Relaxed surfaces of Bi3Co3O11 (Pn-3)

Miller indices refer to the conventional cell with roughly a = 9.0 Å. A slab's termination, or an adsorbate's site, needn't be the most stable one. Unless it was free, the lattice is the bulk crystal's, which may come from another functional.

A (100) slab (24 Bi, 24 Co and 88 O atoms, net moment 24 μB), relaxed in r2SCAN with the first 68 atoms held:
136
Lattice="8.9584 0 0 0 8.9584 0 0 0 31.9396" pbc="T T F"
O 8.169 2.184 11.709
O 5.269 2.295 11.709
Bi 0 0 12.062
Bi 4.479 4.479 12.062
O 3.689 6.663 12.414
O 0.79 6.774 12.414
O 6.774 0.353 12.851
Co 6.719 2.24 12.927
O 6.663 4.127 12.851
Bi 3.503 0.976 13.038
Bi 0.976 3.503 13.038
O 6.719 6.719 13.103
O 1.296 1.296 13.357
O 3.184 3.184 13.357
O 4.832 5.269 14.246
O 8.606 8.169 14.246
O 5.52 2.24 14.301
O 7.918 2.24 14.301
Co 6.719 5.345 14.301
O 2.24 5.52 14.301
Co 0.866 6.719 14.301
Co 3.613 6.719 14.301
O 2.24 7.918 14.301
Co 6.719 8.093 14.301
O 8.606 5.269 14.357
O 4.832 8.169 14.357
O 3.184 1.296 15.245
O 1.296 3.184 15.245
O 6.719 6.719 15.5
Bi 0.976 0.976 15.565
Bi 3.503 3.503 15.565
Co 6.719 2.24 15.675
O 6.663 0.353 15.751
O 6.774 4.127 15.751
O 0.79 6.663 16.188
O 3.689 6.774 16.188
Bi 4.479 0 16.541
Bi 0 4.479 16.541
O 5.269 2.184 16.893
O 8.169 2.295 16.893
O 2.184 4.832 17.331
O 2.295 8.606 17.331
Co 2.24 6.719 17.407
Bi 5.455 5.455 17.517
Bi 7.982 7.982 17.517
O 2.24 2.24 17.582
O 7.663 5.775 17.837
O 5.775 7.663 17.837
O 4.127 0.79 18.725
O 0.353 3.689 18.725
O 0.353 0.79 18.836
Co 2.24 0.866 18.781
O 6.719 1.041 18.781
Co 5.345 2.24 18.781
Co 8.093 2.24 18.781
O 6.719 3.438 18.781
Co 2.24 3.613 18.781
O 4.127 3.689 18.836
O 1.041 6.719 18.781
O 3.438 6.719 18.781
O 5.775 5.775 19.724
O 7.663 7.663 19.724
O 2.24 2.24 19.979
Bi 7.982 5.455 20.044
Bi 5.455 7.982 20.044
O 2.295 4.832 20.23
Co 2.24 6.719 20.154
O 2.184 8.606 20.23
O 0.858 6.608 7.249
O 3.621 6.829 7.249
Bi 0.255 4.488 7.632
Bi 4.225 8.95 7.632
O 8.162 2.121 8.08
O 5.275 2.358 8.08
O 2.285 4.817 8.37
Co 2.24 6.719 8.406
O 2.195 8.62 8.37
O 2.24 2.24 8.647
Bi 5.035 5.508 8.563
O 7.707 5.722 8.637
O 5.73 7.716 8.637
Bi 8.402 7.929 8.563
O 4.101 0.795 9.713
O 0.378 3.684 9.713
Co 2.189 0.885 9.822
Co 8.087 2.209 9.752
Co 5.351 2.27 9.752
Co 2.29 3.594 9.822
O 0.984 6.729 9.788
O 3.495 6.709 9.788
O 0.35 0.757 9.914
O 6.664 1.033 9.869
O 6.774 3.446 9.869
O 4.13 3.722 9.914
O 5.756 5.788 10.655
O 7.682 7.649 10.655
Bi 7.927 5.382 10.883
Bi 5.51 8.056 10.883
O 2.24 2.24 11.026
Co 2.24 6.719 11.239
O 2.3 4.84 11.264
O 2.179 8.598 11.264
O 8.183 2.2 20.64
O 5.255 2.279 20.64
Bi 0.039 0.043 21.026
Bi 4.441 4.436 21.026
O 3.645 6.661 21.338
O 0.834 6.777 21.338
O 6.78 0.349 21.838
Co 6.719 2.24 21.799
O 6.658 4.13 21.838
O 6.719 6.719 22.173
Bi 3.729 0.977 22.398
O 1.337 1.251 22.446
O 3.142 3.229 22.446
Bi 0.751 3.502 22.398
O 5.415 2.231 23.136
O 8.023 2.249 23.136
Co 0.825 6.695 23.241
Co 3.654 6.742 23.241
O 4.811 5.316 23.255
O 8.627 8.122 23.255
Co 6.691 5.355 23.359
O 8.614 5.376 23.386
O 4.824 8.061 23.386
Co 6.747 8.083 23.359
O 2.308 5.554 23.568
O 2.171 7.883 23.568
Bi 1.1 0.864 24.518
O 3.226 1.352 24.482
Co 6.719 2.24 24.452
O 1.253 3.127 24.482
Bi 3.379 3.615 24.518
O 6.719 6.719 24.52
O 6.803 0.54 24.683
O 6.634 3.939 24.683

A (100) slab (24 Bi, 24 Co and 88 O atoms, net moment 19.9 μB), relaxed in r2SCAN with the first 74 atoms held:
136
Lattice="8.9584 0 0 0 8.9584 0 0 0 32.2664" pbc="T T F"
O 2.24 2.24 11.534
Bi 7.982 5.455 11.599
Bi 5.455 7.982 11.599
Co 2.24 6.719 11.709
O 2.295 4.832 11.785
O 2.184 8.606 11.785
O 8.169 2.184 12.222
O 5.269 2.295 12.222
Bi 0 0 12.575
Bi 4.479 4.479 12.575
O 3.689 6.663 12.927
O 0.79 6.774 12.927
O 6.774 0.353 13.365
Co 6.719 2.24 13.441
O 6.663 4.127 13.365
Bi 3.503 0.976 13.551
Bi 0.976 3.503 13.551
O 6.719 6.719 13.616
O 1.296 1.296 13.871
O 3.184 3.184 13.871
O 5.52 2.24 14.815
O 7.918 2.24 14.815
O 4.832 5.269 14.759
Co 6.719 5.345 14.815
O 2.24 5.52 14.815
Co 0.866 6.719 14.815
Co 3.613 6.719 14.815
O 2.24 7.918 14.815
Co 6.719 8.093 14.815
O 8.606 8.169 14.759
O 8.606 5.269 14.87
O 4.832 8.169 14.87
O 3.184 1.296 15.758
O 1.296 3.184 15.758
O 6.719 6.719 16.013
Bi 0.976 0.976 16.078
Bi 3.503 3.503 16.078
Co 6.719 2.24 16.188
O 6.663 0.353 16.264
O 6.774 4.127 16.264
O 0.79 6.663 16.702
O 3.689 6.774 16.702
Bi 4.479 0 17.054
Bi 0 4.479 17.054
O 5.269 2.184 17.407
O 8.169 2.295 17.407
O 2.184 4.832 17.844
O 2.295 8.606 17.844
Co 2.24 6.719 17.92
Bi 5.455 5.455 18.03
Bi 7.982 7.982 18.03
O 2.24 2.24 18.095
O 7.663 5.775 18.35
O 5.775 7.663 18.35
O 4.127 0.79 19.238
O 0.353 3.689 19.238
O 0.353 0.79 19.349
Co 2.24 0.866 19.294
O 6.719 1.041 19.294
Co 5.345 2.24 19.294
Co 8.093 2.24 19.294
O 6.719 3.438 19.294
Co 2.24 3.613 19.294
O 4.127 3.689 19.349
O 1.041 6.719 19.294
O 3.438 6.719 19.294
O 5.775 5.775 20.238
O 7.663 7.663 20.238
O 2.24 2.24 20.492
Bi 7.982 5.455 20.557
Bi 5.455 7.982 20.557
O 2.295 4.832 20.744
Co 2.24 6.719 20.668
O 2.184 8.606 20.744
O 6.466 0.809 6.829
O 6.971 3.67 6.829
Co 6.719 2.24 7.558
O 0.844 6.63 7.807
O 3.635 6.807 7.807
Bi 0.182 4.501 8.166
Bi 4.297 8.937 8.166
O 8.143 2.144 8.519
O 5.294 2.335 8.519
O 2.27 4.822 8.909
Co 2.24 6.719 8.933
O 2.209 8.615 8.909
Bi 5.124 5.524 9.093
Bi 8.314 7.913 9.093
O 2.24 2.24 9.166
O 7.689 5.734 9.234
O 5.749 7.703 9.234
O 4.115 0.803 10.264
Co 2.195 0.882 10.337
Co 2.284 3.597 10.337
O 0.364 3.676 10.264
O 0.982 6.734 10.322
O 3.497 6.704 10.322
O 0.335 0.774 10.429
O 6.688 1.049 10.395
Co 8.073 2.214 10.371
Co 5.365 2.265 10.371
O 6.75 3.43 10.395
O 4.144 3.706 10.429
O 5.774 5.787 11.238
O 7.663 7.651 11.238
O 8.17 2.184 21.186
O 5.268 2.296 21.186
Bi 0.057 0.055 21.53
Bi 4.422 4.424 21.53
O 3.642 6.662 21.851
O 0.837 6.775 21.851
O 6.75 0.343 22.368
O 6.688 4.136 22.368
Co 6.719 2.24 22.503
O 6.719 6.719 22.513
Bi 3.799 0.993 22.906
O 1.327 1.253 22.945
O 3.153 3.226 22.945
Bi 0.68 3.486 22.906
O 5.428 2.205 23.73
O 8.01 2.274 23.73
O 4.856 5.315 23.737
Co 6.711 5.418 23.719
Co 0.831 6.699 23.734
Co 3.649 6.738 23.734
Co 6.726 8.02 23.719
O 8.582 8.122 23.737
O 8.587 5.371 23.877
O 4.851 8.067 23.877
O 2.319 5.559 24.081
O 2.161 7.879 24.081
O 6.719 6.719 24.935
Bi 1.078 0.907 25.007
O 3.209 1.34 24.992
O 1.27 3.139 24.992
Bi 3.401 3.572 25.007

A (111) slab (24 Bi, 24 Co and 88 O atoms, net moment 31.9 μB), relaxed in r2SCAN:
136
Lattice="12.6691 0 0 6.3346 10.9718 0 0 0 25.4881" pbc="T T F"
O 0 0 7.107
Bi 12.794 2.088 8.111
Bi 8.08 9.82 8.111
Bi 17.133 10.036 8.111
O 15.032 5.907 8.159
O 10.269 5.972 8.159
O 12.706 10.065 8.159
O 4.562 1.959 8.371
O 8.692 2.971 8.371
O 5.75 6.042 8.371
Co 5.368 0.431 8.5
Co 9.611 4.433 8.5
Co 4.024 6.107 8.5
O 8.851 0.153 8.802
O 2.042 3.23 8.802
O 8.111 7.588 8.802
O 11.034 3.481 9.106
O 16.806 7.815 9.106
O 10.167 10.647 9.106
O 1.392 0.722 9.278
O 11.347 0.845 9.278
Bi 6.335 3.657 9.295
O 6.264 9.405 9.278
O 6.604 1.077 9.599
O 3.966 4.714 9.599
O 13.014 5.027 9.648
O 8.434 5.181 9.599
O 10.516 8.159 9.648
O 14.477 8.757 9.648
Co 14.79 4.823 9.721
Co 9.451 6.724 9.721
Co 13.767 10.397 9.721
Bi 12.669 7.315 10.007
Bi 9.451 1.769 10.158
Bi 3.141 1.902 10.158
Bi 6.411 7.3 10.158
Co 11.768 4.174 10.662
Co 15.839 8.104 10.662
Co 10.4 9.665 10.662
O 12.718 2.631 10.786
O 10.854 5.857 10.751
O 14.839 6.472 10.751
O 8.588 9.615 10.786
O 12.314 9.615 10.751
O 16.701 9.698 10.786
Bi 0 0 10.999
O 5.026 2.864 10.958
O 7.676 2.921 10.958
O 6.301 5.187 10.958
O 8.209 0.117 11.273
O 2.331 3.804 11.273
O 8.463 7.051 11.273
O 4.096 0.338 11.606
O 10.328 3.378 11.606
O 4.58 7.256 11.606
O 10.538 0.869 12.066
O 1.818 1.411 12.066
O 6.647 8.692 12.066
O 12.61 4.6 12.206
O 15.05 8.62 12.206
O 10.348 8.723 12.206
Bi 6.398 1.614 12.282
Co 13.627 3.061 12.305
Bi 4.533 4.624 12.282
Bi 8.073 4.734 12.282
O 12.669 7.315 12.252
Co 8.506 8.611 12.305
Co 15.874 10.271 12.305
Co 3.13 0.701 13.183
Co 10.497 2.36 13.183
O 6.335 3.657 13.236
Bi 10.931 6.238 13.206
Bi 14.47 6.348 13.206
Co 5.376 7.911 13.183
Bi 12.606 9.358 13.206
O 8.656 2.248 13.282
O 3.954 2.351 13.282
O 6.394 6.372 13.282
O 12.356 2.28 13.423
O 17.185 9.561 13.423
O 8.466 10.103 13.423
O 14.424 3.716 13.882
O 8.675 7.594 13.882
O 14.908 10.633 13.882
O 10.54 3.921 14.215
O 16.672 7.168 14.215
O 10.795 10.855 14.215
Bi 0 0 14.489
O 12.702 5.785 14.53
O 11.328 8.051 14.53
O 13.977 8.108 14.53
O 2.302 1.273 14.702
O 6.69 1.357 14.737
O 10.415 1.357 14.702
O 4.165 4.5 14.737
O 8.149 5.115 14.737
O 6.286 8.341 14.702
Co 8.603 1.307 14.826
Co 3.165 2.868 14.826
Co 7.236 6.797 14.826
Bi 12.592 3.671 15.33
Bi 15.863 9.069 15.33
Bi 9.553 9.203 15.33
Bi 6.335 3.657 15.481
Co 5.237 0.575 15.767
O 4.526 2.215 15.84
O 8.488 2.813 15.84
Co 9.552 4.248 15.767
O 5.989 5.945 15.84
Co 4.214 6.149 15.767
O 10.57 5.791 15.889
O 15.038 6.258 15.889
O 12.399 9.894 15.889
O 12.74 1.567 16.21
Bi 12.669 7.315 16.193
O 7.656 10.127 16.21
O 17.611 10.249 16.21
O 8.837 0.325 16.382
O 2.197 3.156 16.382
O 7.969 7.491 16.382
O 10.893 3.383 16.686
O 16.962 7.742 16.686
O 10.153 10.818 16.686
Co 14.98 4.865 16.988
Co 9.392 6.538 16.988
Co 13.635 10.54 16.988
O 13.253 4.93 17.117
O 10.312 8.001 17.117
O 14.442 9.013 17.117
O 6.297 0.907 17.329
O 8.735 5 17.329
O 3.971 5.065 17.329
Bi 1.87 0.936 17.377
Bi 10.924 1.152 17.377
Bi 6.21 8.884 17.377
O 0 0 18.381

A (110) slab (24 Bi, 24 Co and 88 O atoms, net moment 27.9 μB), relaxed in r2SCAN with the first 58 atoms held:
136
Lattice="8.9584 0 0 0 12.6691 0 0 0 26.8986" pbc="T T F"
O 4.127 2.181 11.205
O 4.832 8.516 11.205
O 0.353 2.103 11.284
Co 2.24 2.196 11.298
O 8.606 8.437 11.284
Co 6.719 8.53 11.298
O 6.719 2.32 11.422
O 2.24 4.015 11.422
O 2.24 8.654 11.422
O 6.719 10.349 11.422
O 2.184 0.309 11.462
O 6.774 6.644 11.462
Bi 0 0 12.27
Co 5.345 3.167 12.27
Co 8.093 3.167 12.27
Bi 0 6.335 12.27
Co 0.866 9.502 12.27
Co 3.613 9.502 12.27
O 2.24 2.32 13.117
O 6.719 4.015 13.117
O 2.184 6.025 13.077
O 6.719 8.654 13.117
O 2.24 10.349 13.117
O 6.774 12.36 13.077
Co 2.24 4.139 13.241
Co 6.719 10.473 13.241
O 0.353 4.232 13.255
O 4.127 4.153 13.334
O 4.832 10.488 13.334
O 8.606 10.566 13.255
O 8.169 1.794 13.565
O 5.269 1.872 13.643
O 0.79 8.128 13.565
O 3.689 8.207 13.643
Bi 3.503 0 13.65
Bi 5.455 6.335 13.65
O 1.296 0 14.102
O 7.663 6.335 14.102
Co 6.719 0.971 14.465
Co 2.24 7.306 14.465
O 2.295 3.975 15.128
O 6.663 10.31 15.128
O 5.52 0 15.437
O 7.918 0 15.437
O 3.184 1.335 15.437
Bi 0.976 1.787 15.437
Bi 4.479 3.167 15.437
Bi 7.982 4.548 15.437
O 5.775 5 15.437
O 1.041 6.335 15.437
O 3.438 6.335 15.437
O 5.775 7.669 15.437
Bi 7.982 8.121 15.437
Bi 4.479 9.502 15.437
Bi 0.976 10.882 15.437
O 3.184 11.334 15.437
O 6.663 2.36 15.746
O 2.295 8.694 15.746
O 1.191 1.767 7.129
O 7.767 8.101 7.129
Bi 5.251 0.192 7.418
O 7.465 0.293 7.448
Bi 3.708 6.527 7.418
O 1.494 6.627 7.448
O 3.757 2.109 7.499
O 5.201 8.443 7.499
Co 2.255 1.204 8.229
Co 6.703 7.538 8.229
Bi 0.714 5.104 8.626
Bi 8.245 11.439 8.626
O 6.426 3.969 8.778
O 2.533 10.304 8.778
O 3.21 4.973 8.873
O 5.748 11.307 8.873
O 3.461 0.062 8.992
O 7.886 6.311 8.996
O 5.497 6.397 8.992
O 1.073 12.645 8.996
O 5.755 1.393 9.101
O 3.203 7.728 9.101
Bi 4.426 3.173 9.263
Bi 4.532 9.508 9.263
Bi 7.815 2.159 9.375
Bi 1.144 8.494 9.375
O 2.234 2.458 9.497
O 6.725 8.793 9.497
Co 6.647 5.333 10.052
Co 2.312 11.668 10.052
O 7.689 0.018 10.288
O 1.269 6.353 10.288
O 5.228 4.502 10.938
O 8.113 4.471 10.882
Bi 3.374 6.16 10.925
O 0.845 10.806 10.882
O 3.73 10.836 10.938
Bi 5.585 12.495 10.925
Co 2.269 5.385 16.367
Co 6.689 11.72 16.367
O 7.699 6.299 16.853
O 1.26 12.634 16.853
O 3.699 4.465 17.148
O 5.259 10.799 17.148
O 0.813 4.567 17.272
O 8.145 10.901 17.272
Bi 3.497 0.006 17.368
Bi 5.461 6.34 17.368
Co 6.694 2.084 17.619
O 4.811 2.151 17.56
Co 2.265 8.419 17.619
O 4.147 8.485 17.56
O 8.651 2.038 17.692
O 6.732 3.88 17.678
O 0.307 8.373 17.692
O 2.226 10.215 17.678
O 6.714 0.271 17.755
O 2.245 6.605 17.755
O 2.312 2.108 18.082
O 6.647 8.443 18.082
Co 0.886 3.161 18.638
Co 3.673 3.232 18.646
Bi 0.107 6.229 18.61
Co 8.073 9.496 18.638
Co 5.286 9.566 18.646
Bi 8.851 12.563 18.61
O 6.745 2.215 19.448
Co 6.763 3.982 19.431
O 6.771 5.715 19.409
O 2.213 8.55 19.448
Co 2.196 10.317 19.431
O 2.187 12.05 19.409
O 2.226 3.936 19.51
O 6.733 10.271 19.51
O 4.893 3.906 19.629
O 8.606 3.942 19.632
O 4.065 10.241 19.629
O 0.352 10.277 19.632
